Relaxed point defects in Hf4TiN5 (R-3m)

Each is one defect in a periodic cell, named by the atoms that it adds and removes. Nearby atoms may have rearranged, and its site needn't be the most stable one. Unless it was free, the lattice is the bulk crystal's, which may come from another functional.

One interstitial N atom (Hf36N46Ti9), relaxed in r2SCAN with the lattice free:
91
Lattice="4.7816 8.271 0.0021 4.7816 -8.271 -0.0021 0 7.3487 -12.896" pbc="T T T"
Ti 1.596 4.594 -12.895
Ti 1.596 10.108 -12.89
N 4.779 2.753 -11.692
N 3.18 5.508 -11.719
N 6.378 5.504 -11.714
N 1.596 8.258 -11.693
N 4.78 8.269 -11.712
N 7.975 8.269 -11.712
N 3.195 11.024 -11.69
N 6.378 11.027 -11.716
N 4.793 13.779 -11.717
Hf 4.788 0.917 -10.457
Hf 4.771 6.418 -10.463
Hf 7.984 6.418 -10.463
Hf 3.185 9.188 -10.455
Hf 3.183 3.678 -10.445
Hf 6.378 3.671 -10.447
Hf 1.596 6.421 -10.437
Hf 6.378 9.205 -10.45
Hf 4.791 11.949 -10.443
N 6.378 7.347 -9.413
N 4.783 -0.907 -9.107
N 3.202 1.823 -9.108
N 6.378 1.83 -9.097
N 1.596 4.591 -9.099
N 4.8 4.586 -9.108
N 7.955 4.586 -9.108
N 3.19 7.364 -9.105
N 4.771 10.094 -9.106
Hf 4.789 -2.771 -7.793
Hf 3.205 0.005 -7.788
Hf 6.378 -0.021 -7.751
Hf 1.596 2.76 -7.792
Hf 4.765 2.763 -7.758
Hf 7.991 2.763 -7.758
Hf 3.185 5.5 -7.791
Hf 6.378 5.488 -7.786
Hf 4.769 8.276 -7.786
N 6.378 7.346 -7.11
N 4.781 0.911 -6.476
N 6.378 3.67 -6.473
N 3.192 9.182 -6.474
N 0.013 3.68 -6.44
N 3.179 3.68 -6.44
N 1.596 6.417 -6.444
N 3.466 -1.992 -6.335
N 1.596 1.227 -6.335
N 4.507 6.279 -6.333
Hf 4.798 -0.891 -5.116
Hf 3.225 1.833 -5.121
Hf 6.378 1.837 -5.124
Hf 1.596 4.593 -5.141
Hf 4.806 4.568 -5.122
Hf 7.949 4.568 -5.122
Hf 6.378 7.344 -5.127
Hf 3.175 7.38 -5.114
Hf 4.748 10.104 -5.119
N 4.792 -2.767 -3.796
N 3.173 -0.008 -3.804
N 6.378 -0.02 -3.789
N 1.596 2.766 -3.799
N 4.766 2.767 -3.786
N 7.989 2.767 -3.786
N 3.181 5.504 -3.794
N 6.378 5.528 -3.796
N 4.801 8.263 -3.801
Hf 4.784 -4.602 -2.45
Hf 3.199 -1.841 -2.471
Hf 6.378 -1.834 -2.459
Hf 1.596 0.927 -2.475
Hf 4.796 0.92 -2.475
Hf 7.959 0.92 -2.475
Hf 6.378 3.662 -2.476
Hf 4.774 6.43 -2.469
Hf 3.19 3.669 -2.448
N 4.782 -6.442 -1.218
N 3.183 -3.672 -1.221
N 6.378 -3.675 -1.227
N 1.596 -0.925 -1.226
N 4.776 -0.92 -1.214
N 7.979 -0.92 -1.214
N 3.191 1.829 -1.216
N 6.378 1.842 -1.207
N 4.79 4.599 -1.219
Ti 3.202 -5.506 -0.026
Ti 4.789 -2.779 -0.015
Ti 0.029 0.005 -0.024
Ti 3.163 0.005 -0.024
Ti 6.378 -0.002 -0.033
Ti 4.772 2.765 -0.024
Ti 3.185 5.492 -0.013
